Relaxed structures: amorphous SiO2/HfO2 with an oxide layer of 75% Nb and 25% Ce

Each slab has the added oxide between SiO2 below and HfO2 above. Learned potentials melted, quenched and relaxed it. DFT then relaxed only its middle, for up to 12 steps.

A slab (Ce2Hf24Nb6O115Si24), relaxed in r2SCAN:
171
Lattice="10.5 0 0 0 10.5 0 0 0 30" pbc="T T F"
O 7.008 1.477 5.387
O 7.602 4.289 5.42
O 7.91 9.407 5.473
O 3.692 1.853 5.588
O 8.846 6.849 5.646
O 3.615 4.779 5.688
O 2.352 7.379 5.763
O 5.194 10.15 5.791
O 0.074 8.82 5.996
Si 6.789 10.482 6.032
O 2.514 9.981 6.089
Si 7.038 2.917 6.157
Si 9.007 8.393 6.198
Si 3.836 0.393 6.341
Si 3.943 3.288 6.342
Si 7.943 5.652 6.293
Si 2.973 6.073 6.51
Si 1.629 8.667 6.484
O 6.534 6.389 6.605
O 5.534 3.272 6.698
O 8.116 2.613 7.323
O 1.665 5.462 7.262
O 4.109 6.675 7.516
O 2.869 3.189 7.572
O 8.678 5.124 7.657
O 6.96 10.434 7.652
O 8.649 8.45 7.797
O 3.984 0.674 7.947
O 0.127 3.354 7.875
Si 5.672 6.67 7.936
Si 1.584 4.051 8.04
O 1.655 8.47 8.11
Si 9.042 3.619 8.171
O 6.181 8.06 8.632
Si 7.398 9.168 8.573
O 5.913 5.393 8.904
Si 3.764 0.362 9.546
Si 1.57 9.008 9.621
O 2.185 0.015 9.731
O 1.289 4.436 9.665
O 9.031 3.683 9.767
O 7.937 9.622 10.027
O 0.043 9.099 10.06
O 4.522 9.514 10.152
O 4.121 1.723 10.376
Si 5.859 5.438 10.521
O 2.464 7.991 10.524
Si 10.425 4.113 10.553
O 4.797 6.685 10.765
O 5.525 3.901 10.969
Si 4.03 8.124 10.954
Si 9.231 9.267 10.97
O 7.301 5.851 11.103
O 0.256 2.7 11.298
O 9.91 5.342 11.512
Si 4.761 2.594 11.594
O 8.968 7.84 11.655
Si 8.622 6.282 11.928
O 9.513 10.47 12.042
O 5.508 1.421 12.508
O 4.123 8.391 12.524
Nb 9.949 1.755 12.706
O 3.833 3.339 12.73
O 8.469 2.753 12.794
O 8.242 6.245 13.496
O 0.877 2.391 13.76
Si 5.423 0.908 14.069
O 6.164 3.648 14.062
Si 4.628 8.345 14.053
Si 4.545 3.462 14.197
O 5.915 7.372 14.242
O 5.045 9.892 14.332
Si 7.461 7.055 14.686
O 6.865 1.106 14.793
O 4.343 1.92 14.845
Nb 7.802 2.923 14.801
O 9.297 1.413 14.937
O 3.383 7.947 14.996
O 8.154 8.52 14.962
O 9.479 4.006 15.055
O 4.011 4.663 15.098
Nb 0.581 2.622 15.661
O 1.299 0.975 16.042
O 7.617 6.114 15.975
Ce 8.372 10.19 16.173
O 2.132 3.374 16.404
O 7.464 3.303 16.533
Ce 2.105 8.313 16.664
Hf 8.945 4.918 16.866
Nb 3.75 4.941 16.983
O 2.406 6.19 17.047
O 3.253 9.986 16.966
Hf 2.956 1.465 17.189
O 10.255 6.329 17.25
O 10.107 9.713 17.172
O 10.112 3.082 17.304
O 5.097 6.128 17.421
O 6.295 9.85 17.377
O 4.382 3.026 17.484
O 1.562 1.444 18.731
O 1.307 8.208 18.844
O 4.062 0.936 18.989
O 6.502 1.252 19.045
O 8.997 4.747 18.967
O 4.07 8.243 19.022
Nb 5.509 9.832 18.979
O 9.332 1.096 19.122
O 3.768 4.863 19.11
O 6.465 7.931 19.072
O 1.054 4.629 19.174
O 6.289 4.679 19.183
Hf 0.03 6.434 19.239
O 9.235 8.155 19.171
Hf 10.399 9.822 19.25
Hf 0.053 2.871 19.316
Hf 5.309 2.852 19.353
Nb 5.303 6.406 19.418
Hf 2.693 8.266 20.531
O 6.729 9.862 20.535
Hf 2.699 1.118 20.577
Hf 7.896 1.169 20.569
Hf 7.83 4.637 20.62
Hf 2.474 4.668 20.622
Hf 7.881 8.09 20.622
O 1.451 9.988 20.609
O 1.553 6.523 20.734
O 1.5 2.818 20.854
O 4.039 2.871 20.939
O 6.776 2.894 20.879
O 6.698 6.367 20.893
O 9.282 2.945 20.975
O 9.266 6.362 21.015
O 4.096 6.503 20.991
O 9.22 9.885 21.039
O 3.984 9.921 21.069
O 2.886 1.169 22.697
O 8.136 1.152 22.697
O 2.887 4.663 22.691
O 8.136 4.653 22.691
O 2.886 8.171 22.694
O 8.136 8.156 22.695
O 0.166 1.163 22.893
O 5.416 1.16 22.89
O 0.165 4.66 22.893
O 5.415 4.66 22.887
O 0.163 8.165 22.894
O 5.415 8.163 22.889
Hf 4.3 2.911 23.176
Hf 9.551 2.91 23.178
Hf 4.303 6.412 23.172
Hf 9.553 6.409 23.178
Hf 4.299 9.912 23.179
Hf 9.549 9.912 23.181
Hf 1.636 1.165 24.284
Hf 6.885 1.155 24.281
Hf 1.641 4.663 24.279
Hf 6.888 4.655 24.277
Hf 1.638 8.166 24.281
Hf 6.886 8.156 24.28
O 8.18 2.904 24.649
O 2.937 6.415 24.645
O 8.185 6.4 24.65
O 0.49 2.915 24.709
O 2.934 2.918 24.652
O 5.739 2.908 24.704
O 0.496 6.415 24.704
O 5.743 6.409 24.701
O 0.489 9.917 24.71
O 2.932 9.917 24.654
O 5.738 9.908 24.707
O 8.18 9.901 24.655

A slab (Ce2Hf24Nb6O115Si24), relaxed in r2SCAN:
171
Lattice="10.5 0 0 0 10.5 0 0 0 30" pbc="T T F"
O 0.666 5.363 5.424
O 9.705 2.914 5.506
O 2.442 7.147 5.793
O 10.183 0.298 5.933
O 4.953 0.424 5.864
O 7.594 1.298 5.944
O 0.193 8.203 6.03
O 2.316 9.972 6.03
Si 10.303 4.247 6.239
Si 0.956 6.766 6.247
Si 9.18 1.547 6.282
O 4.221 5.457 6.272
O 5.508 2.968 6.399
Si 6.073 1.426 6.546
O 6.653 5.391 6.537
O 4.506 8.368 6.492
Si 0.749 9.684 6.496
Si 3.874 9.891 6.567
O 9.153 5.271 6.698
Si 3.725 6.947 6.729
Si 5.353 4.503 6.916
Si 7.882 5.614 7.542
O 0.578 3.699 7.56
O 0.909 6.389 7.846
O 9.308 1.839 7.881
O 6.154 0.969 8.112
O 0.769 9.697 8.129
O 3.804 10.355 8.131
O 7.91 7.113 8.193
O 3.369 6.848 8.326
O 5.13 4.514 8.537
Si 10.492 2.656 8.656
O 7.689 4.542 8.764
O 1.204 1.643 9.034
Si 2.011 6.292 9.032
Si 4.909 0.551 9.081
Si 1.017 0.064 9.486
Si 6.327 4.567 9.619
O 4.313 1.873 9.85
O 2.149 4.859 9.758
Si 7.541 7.104 9.822
O 9.895 3.395 9.932
O 6.359 6.045 10.247
O 1.679 7.359 10.213
O 6.901 8.436 10.406
O 2.244 9.929 10.353
O 5.394 10.305 10.384
O 10.254 0.022 10.527
O 8.905 6.732 10.609
O 6.305 3.374 10.679
O 4.128 8.121 10.904
Si 2.54 8.469 11.03
Si 4.934 2.629 11.145
Si 5.536 8.909 11.139
Si 2.431 4.382 11.282
Si 10.171 3.358 11.518
O 3.884 3.792 11.477
O 1.283 3.353 11.736
Si 10.046 0.461 12.082
O 9.575 2.014 12.143
Si 8.997 6.204 12.138
O 9.541 4.683 12.151
O 2.423 5.631 12.325
O 5.278 1.951 12.584
O 2.079 8.394 12.599
O 5.706 9.103 12.716
O 8.806 10.125 12.762
O 7.578 6.364 12.88
O 10.153 7.065 12.906
O 0.81 0.242 13.04
Nb 1.301 6.419 13.577
O 7.604 3.361 13.748
Nb 6.232 2.468 14.199
Hf 1.694 9.528 14.355
O 3.557 10.402 14.484
O 6.794 0.598 14.605
O 0.684 4.976 14.587
Hf 5.395 9.47 14.598
Nb 8.701 9.737 14.608
O 5.146 4.182 14.719
Ce 6.832 6.147 14.848
O 2.114 7.354 14.903
O 7.365 8.522 15.025
O 10.297 8.957 14.956
O 4.92 7.609 15.206
O 8.732 5.485 15.368
O 1.406 0.82 15.79
Si 10.101 4.729 15.814
O 8.824 0.51 16.023
O 9.985 3.189 16.186
O 6.304 2.602 16.328
O 5.117 0.132 16.438
O 2.474 9.18 16.422
Nb 3.216 0.589 16.48
O 3.601 2.491 16.54
Nb 4.813 3.946 16.591
Hf 3.553 7.574 16.808
O 6.351 5.327 16.874
Hf 7.081 0.833 17.084
O 3.675 5.435 17.065
O 0.156 5.635 17.068
Hf 10.432 1.465 17.174
O 4.908 8.443 17.867
O 2.838 0.204 18.332
O 8.526 1.75 18.315
O 7.41 9.821 18.285
O 1.176 2.274 18.4
O 10.332 10.206 18.353
O 5.112 3.9 18.65
O 2.593 7.222 18.673
O 8.762 4.589 18.795
Hf 6.866 5.435 18.856
O 7.631 7.193 18.893
Nb 0.02 5.481 18.951
O 1.731 4.64 19.123
O 5.248 0.949 19.155
Hf 3.606 5.498 19.226
Hf 6.212 8.438 19.39
Ce 1.28 8.959 19.524
Si 3.79 0.444 19.631
O 10.474 7.118 19.621
O 5.287 6.501 19.661
Hf 8.704 0.096 19.854
Hf 1.479 2.857 20.265
Hf 8.688 3.082 20.287
O 3.305 1.797 20.406
Hf 5.376 2.683 20.391
O 7.235 1.73 20.516
O 10.164 1.739 20.463
O 3.498 9.656 20.543
O 6.866 4.261 20.616
O 10.414 4.306 20.699
O 7.148 9.579 20.744
O 3.606 4.257 20.771
O 10.265 9.602 20.767
O 1.702 3.064 22.406
O 5.205 3.061 22.401
O 8.704 3.065 22.4
O 1.711 8.314 22.387
O 5.205 8.313 22.398
O 8.704 8.315 22.391
O 1.709 0.344 22.584
O 5.21 0.34 22.597
O 8.707 0.342 22.592
O 1.71 5.589 22.59
O 5.208 5.589 22.591
O 8.708 5.592 22.589
Hf 3.459 4.473 22.884
Hf 6.958 4.475 22.88
Hf 10.457 4.477 22.885
Hf 3.457 9.726 22.876
Hf 6.958 9.727 22.882
Hf 10.458 9.73 22.87
Hf 1.707 1.809 23.986
Hf 5.209 1.812 23.986
Hf 8.708 1.814 23.984
Hf 1.711 7.066 23.974
Hf 5.209 7.06 23.981
Hf 8.709 7.065 23.977
O 10.459 8.36 24.341
O 3.454 0.663 24.405
O 6.96 0.664 24.412
O 10.46 0.665 24.402
O 3.457 3.106 24.36
O 6.956 3.106 24.355
O 10.451 3.11 24.362
O 3.46 5.915 24.406
O 6.959 5.914 24.404
O 10.46 5.92 24.404
O 3.452 8.358 24.351
O 6.961 8.355 24.354

A slab (Ce2Hf24Nb6O115Si24), relaxed in r2SCAN:
171
Lattice="10.5 0 0 0 10.5 0 0 0 30" pbc="T T F"
O 6.724 8.22 5.239
O 9.567 7.525 5.261
O 1.742 6.793 5.716
O 4.538 7.1 5.76
Si 8.147 7.855 6.028
Si 0.199 6.823 6.239
Si 5.357 8.448 6.178
O 7.968 3.675 6.409
O 10.166 5.298 6.488
Si 3.17 6.574 6.489
O 4.016 9.436 6.519
O 6.979 1.038 6.701
O 5.403 3.307 6.689
O 3.407 5.007 6.74
O 8.493 9.266 6.811
O 7.877 6.436 6.873
Si 6.842 2.643 7.037
Si 8.683 5.002 7.095
O 6.141 8.973 7.534
Si 7.304 10.127 7.522
O 0.11 7.643 7.641
Si 4.506 4.257 7.656
O 3.148 7.397 7.893
Si 3.329 9.028 7.968
O 1.824 9.548 8.217
O 6.963 2.756 8.647
O 5.345 5.358 8.569
O 3.683 3.305 8.667
O 8.854 4.557 8.668
Si 0.592 8.653 8.805
O 7.638 0.006 9.049
O 9.391 1.949 9.294
O 4.172 9.455 9.284
O 10.077 9.801 9.288
Si 8.329 3.185 9.432
Si 9.027 0.424 9.761
Si 5.717 5.672 10.131
O 0.87 7.776 10.125
Si 3.917 3.218 10.3
O 5.157 7.163 10.309
O 4.506 1.727 10.55
Si 4.606 8.616 10.588
O 7.256 5.875 10.693
O 4.952 4.404 10.835
O 7.909 3.11 11.016
O 2.56 3.391 11.16
O 5.585 9.72 11.263
O 8.679 0.596 11.36
O 9.107 7.886 11.405
O 3.312 8.357 11.509
Si 0.241 8.055 11.604
Si 4.96 0.665 11.68
Si 8.029 6.729 11.896
Si 7.767 1.814 12.014
O 1.029 9.479 12.082
O 6.229 1.408 12.38
O 3.595 0.254 12.523
Si 2.636 9.39 12.533
Si 1.864 3.314 12.635
O 0.656 4.376 12.723
O 0.724 6.951 12.654
O 6.822 7.415 12.739
O 8.907 5.718 12.824
O 1.285 1.871 12.969
Si 10.465 5.689 13.348
O 8.365 2.1 13.482
O 3.041 3.82 13.725
O 2.702 8.792 14.012
Ce 10.388 0.543 14.053
O 9.6 9.41 14.06
Si 6.229 7.302 14.248
O 5.284 5.938 14.273
O 5.288 8.538 14.686
O 0.114 5.777 14.947
Nb 4.056 4.733 14.999
O 5.592 3.199 15.094
O 7.453 7.112 15.249
Nb 7.499 2.558 15.253
O 2.016 0.181 15.42
Nb 3.828 9.583 15.392
O 4.757 0.713 15.542
O 8.462 3.978 15.473
O 2.829 5.98 15.619
O 8.632 1.025 15.832
O 0.495 2.201 16.242
Nb 1.151 5.95 16.722
Ce 8.461 6.015 16.695
Nb 4.886 2.219 16.816
O 3.864 3.946 16.785
Nb 1.45 0.961 17.003
O 6.756 2.031 17.008
Si 8.642 0.034 17.134
O 0.129 7.335 17.088
O 3.459 9.065 17.073
O 7.42 9.497 17.137
O 10.258 10.127 17.222
O 10.444 4.643 17.265
O 6.856 4.94 17.285
O 3.234 1.543 17.466
O 1.983 5.655 18.603
O 8.533 0.456 18.766
O 5.133 2.878 18.763
O 5.189 0.184 18.913
O 5.21 8.152 18.927
O 1.587 0.282 18.959
O 1.58 3.053 18.981
O 8.632 3.055 18.996
O 8.669 5.573 19.003
O 1.721 8.29 19.044
O 5.078 5.356 19.133
O 8.725 8.32 19.051
Hf 6.861 9.355 19.145
Hf 3.418 4.127 19.193
Hf 6.886 4.215 19.2
Hf 3.523 9.297 19.215
Hf 10.318 4.079 19.276
Hf 10.498 9.306 19.296
Hf 5.155 1.478 20.454
Hf 1.654 1.595 20.513
Hf 8.579 1.583 20.481
Hf 1.734 6.771 20.458
Hf 5.214 6.785 20.498
Hf 8.68 6.88 20.532
O 3.445 2.643 20.639
O 6.817 2.656 20.665
O 3.476 7.871 20.733
O 6.921 7.911 20.712
O 10.368 2.602 20.763
O 0.039 5.34 20.846
O 10.485 7.854 20.782
O 3.404 0.096 20.88
O 6.954 0.105 20.872
O 10.341 0.079 20.877
O 3.249 5.291 20.901
O 6.952 5.378 20.917
O 1.656 1.226 22.589
O 5.168 1.227 22.586
O 8.661 1.233 22.586
O 1.665 6.475 22.581
O 5.16 6.478 22.583
O 8.66 6.48 22.581
O 1.662 3.946 22.777
O 5.161 3.948 22.773
O 8.661 3.953 22.781
O 1.659 9.198 22.778
O 5.16 9.2 22.782
O 8.66 9.203 22.777
Hf 3.411 5.064 23.064
Hf 6.91 5.067 23.063
Hf 10.412 5.065 23.064
Hf 3.41 10.312 23.069
Hf 6.91 10.318 23.071
Hf 10.41 10.318 23.07
Hf 1.66 2.479 24.172
Hf 5.162 2.481 24.168
Hf 8.661 2.48 24.172
Hf 1.659 7.726 24.167
Hf 5.16 7.727 24.17
Hf 8.659 7.73 24.165
O 3.413 1.183 24.538
O 6.915 1.186 24.546
O 10.408 1.185 24.547
O 3.411 6.431 24.539
O 6.909 6.435 24.538
O 10.413 6.434 24.535
O 3.411 3.626 24.594
O 6.908 3.629 24.593
O 10.412 3.628 24.595
O 3.407 8.874 24.597
O 6.91 8.876 24.596
O 10.408 8.875 24.594

A slab (Ce2Hf24Nb6O115Si24), relaxed in r2SCAN:
171
Lattice="10.5 0 0 0 10.5 0 0 0 30" pbc="T T F"
O 8.241 4.316 5.324
O 0.232 5.026 5.443
O 5.349 4.508 5.456
O 10.277 2.437 5.845
O 2.716 5.594 5.857
O 0.695 7.567 5.913
Si 9.689 3.949 6.029
Si 6.854 4.629 6.138
O 0.072 10.287 6.092
O 8.18 1.117 6.285
Si 1.188 6.043 6.261
O 2.595 9.152 6.272
Si 3.985 4.705 6.382
O 5.634 1.477 6.505
Si 9.772 1.103 6.643
O 3.477 3.138 6.62
O 6.851 6.189 6.648
Si 0.996 9.025 6.58
O 5.046 8.304 7.085
Si 7.044 1.832 7.2
Si 4.295 1.884 7.317
O 6.988 3.467 7.29
Si 3.743 9.258 7.421
O 3.729 0.395 7.635
O 4.532 5.652 7.632
Si 5.669 6.847 7.587
O 9.613 4.097 7.656
O 0.929 5.877 7.871
O 0.747 9.041 8.191
O 9.845 1.242 8.295
O 7.288 1.22 8.696
O 4.702 2.615 8.702
Si 10.188 5.199 8.695
O 3.22 8.6 8.814
O 8.946 6.193 8.979
O 6.398 7.083 9.012
Si 8.728 1.046 9.434
Si 1.771 8.742 9.465
O 2.508 3.585 9.944
Si 7.64 6.595 9.939
O 9.006 10.074 10.013
Si 3.964 2.888 10.133
O 0.129 4.569 10.069
O 1.684 7.383 10.371
O 1.929 10.042 10.426
O 8.868 2.181 10.571
O 8.286 7.701 10.901
O 3.634 1.537 10.963
O 4.865 3.903 10.98
Si 1.337 4.026 10.967
O 6.764 5.647 10.963
Si 8.678 9.193 11.327
Si 3.036 0.133 11.472
O 4.071 6.414 11.541
Si 5.313 5.316 11.635
Si 2.442 6.724 11.69
O 0.684 2.768 11.777
Si 9.558 2.641 11.944
O 1.807 5.237 11.94
O 4.311 9.73 11.866
O 7.361 9.9 11.937
O 10.031 9.121 12.245
O 9.043 4.134 12.39
O 2.06 0.199 12.83
O 1.984 7.765 12.882
O 9.062 1.609 13.09
Nb 5.849 9.654 13.103
O 5.615 4.972 13.215
Nb 0.99 9.344 13.52
O 5.541 2.272 13.602
O 5.921 8.02 13.566
Si 9.073 4.364 13.991
Si 6.037 3.722 14.118
Si 8.834 0.771 14.453
O 7.643 3.695 14.512
O 9.068 5.887 14.549
O 7.456 10.366 14.457
O 10.318 3.551 14.603
O 10.109 10.281 14.573
O 4.774 10.469 14.57
O 2.928 2.449 15.046
Nb 4.561 1.688 15.291
O 1.808 9.201 15.272
O 5.471 3.572 15.669
O 8.585 1.562 15.894
O 2.225 5.288 16.114
Ce 1.114 3.174 16.253
O 7.841 7.872 16.347
Nb 8.785 6.258 16.414
O 1.007 0.962 16.658
O 7.439 5.056 16.747
Ce 7.269 9.881 16.683
O 6.026 1.349 16.789
Hf 7.341 3.026 16.833
O 0.05 7.408 16.802
O 3.635 0.725 16.879
O 10.07 4.783 16.979
Nb 2.095 10.057 16.953
Nb 1.846 6.68 17.148
O 3.147 8.046 17.158
O 5.72 9.525 18.088
O 0.967 9.41 18.421
O 8.569 3.04 18.524
O 6.067 3.116 18.529
O 0.956 3.179 18.471
O 8.562 9.558 18.581
Hf 4.62 1.098 18.747
O 3.222 6.091 18.681
O 8.703 6.403 18.714
O 3.555 2.86 18.755
O 0.747 6.302 18.825
O 5.768 6.333 18.762
Hf 4.594 8.019 18.943
O 3.361 9.921 18.883
Hf 10.025 4.505 19.049
Hf 9.992 8.088 19.038
Hf 4.764 4.578 19.176
O 6.254 0.979 19.932
Hf 2.069 2.749 20.24
Hf 7.44 2.796 20.227
Hf 7.274 6.401 20.248
O 0.997 1.089 20.34
O 6.209 8.224 20.325
Hf 1.964 9.911 20.347
Hf 7.502 9.897 20.293
Hf 2.054 6.268 20.407
O 0.943 4.519 20.596
O 6.221 4.587 20.569
O 0.893 8.1 20.565
O 3.561 1.133 20.695
O 8.729 4.545 20.687
O 3.498 7.944 20.66
O 8.742 8.075 20.729
O 8.59 1.108 20.793
O 3.509 4.617 20.768
O 2.345 2.834 22.401
O 7.595 2.828 22.401
O 2.344 6.329 22.4
O 7.594 6.332 22.4
O 2.343 9.828 22.399
O 7.593 9.83 22.402
O 4.873 2.829 22.599
O 10.125 2.829 22.597
O 4.873 6.331 22.596
O 10.123 6.325 22.597
O 4.874 9.83 22.597
O 10.12 9.828 22.597
Hf 3.761 1.079 22.881
Hf 9.009 1.079 22.883
Hf 3.759 4.58 22.884
Hf 9.009 4.577 22.884
Hf 3.759 8.08 22.883
Hf 9.008 8.076 22.883
Hf 1.097 2.828 23.987
Hf 6.347 2.829 23.988
Hf 1.097 6.326 23.987
Hf 6.345 6.329 23.986
Hf 1.095 9.827 23.984
Hf 6.347 9.829 23.988
O 2.393 1.08 24.352
O 5.201 1.079 24.412
O 7.644 1.082 24.359
O 10.452 1.079 24.41
O 2.393 4.582 24.359
O 5.2 4.581 24.411
O 7.641 4.58 24.355
O 10.45 4.577 24.413
O 2.394 8.079 24.358
O 5.202 8.082 24.41
O 7.644 8.079 24.359
O 10.452 8.077 24.407

A slab (Ce2Hf24Nb6O115Si24), relaxed in r2SCAN:
171
Lattice="10.5 0 0 0 10.5 0 0 0 30" pbc="T T F"
O 6.974 1.133 5.305
O 1.548 0.157 5.529
O 4.211 0.313 5.486
O 9.504 0.503 5.495
O 8.792 3.213 5.495
Si 8.408 1.641 5.894
O 10.424 8.464 6.023
O 9.564 5.928 6.143
Si 5.689 0.572 6.156
Si 2.854 0.858 6.202
Si 0.152 10.073 6.189
O 3.076 2.492 6.277
Si 8.686 4.574 6.44
O 7.142 5.053 6.422
O 6.045 9.573 6.65
Si 9.586 7.378 6.92
O 4.683 4.481 7.039
O 8.088 7.968 7.02
O 5.433 1.809 7.192
Si 4.251 2.934 7.338
O 8.391 1.663 7.529
Si 5.97 5.375 7.486
O 5.741 6.997 7.565
Si 6.633 8.383 7.563
O 2.651 0.529 7.812
O 0.215 10.229 7.824
O 0.504 2.255 7.867
O 9.149 4.119 7.934
Si 9.465 2.589 8.331
Si 1.196 0.878 8.446
O 10.138 7.206 8.454
O 3.826 2.789 8.878
O 6.43 4.784 8.921
O 6.766 9.087 9.005
O 2.939 5.406 9.623
O 9.473 2.134 9.904
O 1.46 0.657 9.994
Si 3.469 3.881 10.005
Si 10.208 7.339 10.057
O 6.356 0.741 10.385
Si 6.18 9.618 10.438
Si 6.242 4.632 10.52
O 0.483 5.993 10.579
O 8.731 7.361 10.596
O 0.609 8.652 10.575
O 4.598 9.369 10.844
O 7.165 3.336 10.858
O 2.118 3.635 10.947
O 4.765 4.08 10.906
Si 1.886 5.322 10.898
Si 1.126 10.062 11.134
O 6.456 6.015 11.28
Si 9.567 1.772 11.474
Si 6.765 1.885 11.451
O 6.932 8.911 11.689
O 0.028 0.5 11.944
O 8.157 1.359 12.1
O 2.417 10.054 12.138
O 10.219 3.013 12.322
O 2.42 5.798 12.325
Nb 7.647 7.217 12.263
Si 3.945 9.4 12.346
O 8.642 5.362 12.435
O 5.624 2.097 12.552
O 3.775 7.935 12.979
O 9.251 7.825 13.135
O 4.821 10.299 13.386
Si 2.725 6.829 13.55
Ce 1.464 1.862 13.634
Nb 9.393 4.284 13.638
O 1.329 7.603 13.825
Si 5.066 1.353 13.865
O 6.727 6.89 13.969
O 7.926 3.352 14.247
O 3.597 1.873 14.277
Si 10.291 7.402 14.297
O 10.073 5.792 14.611
O 3.309 5.98 14.78
O 1.243 0.647 14.956
O 0.043 3.176 15.018
O 6.099 1.704 15.085
O 9.978 8.354 15.531
Si 7.104 2.899 15.61
Hf 6.252 6.264 15.792
O 6.409 4.329 15.954
O 3.075 9.652 16.244
O 3.452 3.649 16.315
Ce 3.065 1.414 16.695
O 8.181 2.455 16.745
Nb 2.981 5.349 16.719
O 1.824 7.031 16.772
O 7.676 7.11 16.866
Nb 10.264 3.398 17.012
O 4.675 6.457 17.035
O 1.148 4.53 17.053
Hf 9.123 8.748 17.227
O 0.894 1.812 17.387
O 8.105 10.358 17.376
O 4.812 1.028 17.538
Nb 2.175 8.69 17.475
O 9.139 4.821 17.735
O 0.474 9.397 17.934
Hf 8.041 1.31 18.723
O 3.169 5.148 18.67
Hf 8.06 6.114 18.742
O 6.281 5.179 18.936
O 2.664 10.43 18.874
O 9.768 2.645 18.959
O 9.303 7.723 18.99
O 3.201 7.927 18.961
O 6.351 2.474 19.101
O 2.915 2.376 19.191
O 6.347 7.76 19.191
Hf 4.672 6.411 19.308
Hf 0.941 1.138 19.439
Hf 4.693 1.218 19.538
O 9.5 0.214 19.724
O 6.693 0.039 19.754
O 1.028 4.881 20.429
Hf 2.782 3.956 20.483
O 8.292 5.135 20.517
Hf 6.404 3.845 20.58
Nb 6.259 8.945 20.637
Hf 9.985 8.912 20.604
Hf 2.773 9.065 20.623
Hf 9.866 3.851 20.67
O 4.548 5.03 20.794
O 4.527 10.148 20.809
O 1.137 10.227 20.867
O 1.018 2.42 21.042
O 4.697 2.534 21.096
O 8.082 2.584 21.08
O 4.633 7.704 21.067
O 1.113 7.771 21.053
O 8.035 8.272 21.147
O 2.833 3.7 22.729
O 6.344 3.697 22.731
O 9.841 3.699 22.732
O 2.836 8.947 22.724
O 6.345 8.947 22.725
O 9.839 8.948 22.724
O 2.835 1.17 22.923
O 6.341 1.17 22.921
O 9.837 1.171 22.926
O 2.839 6.419 22.924
O 6.337 6.418 22.92
O 9.836 6.418 22.924
Hf 1.086 2.286 23.215
Hf 4.588 2.284 23.208
Hf 8.089 2.288 23.213
Hf 1.087 7.533 23.206
Hf 4.589 7.534 23.209
Hf 8.088 7.536 23.206
Hf 2.836 4.948 24.315
Hf 9.837 4.948 24.317
Hf 6.337 4.95 24.314
Hf 2.836 10.195 24.31
Hf 6.339 10.199 24.31
Hf 9.837 10.196 24.312
O 1.086 0.841 24.741
O 4.588 0.843 24.733
O 8.087 0.845 24.74
O 1.089 3.652 24.691
O 4.584 3.653 24.679
O 8.092 3.653 24.69
O 1.086 6.095 24.738
O 4.589 6.096 24.741
O 8.084 6.097 24.738
O 1.09 8.899 24.68
O 4.589 8.902 24.679
O 8.091 8.902 24.682
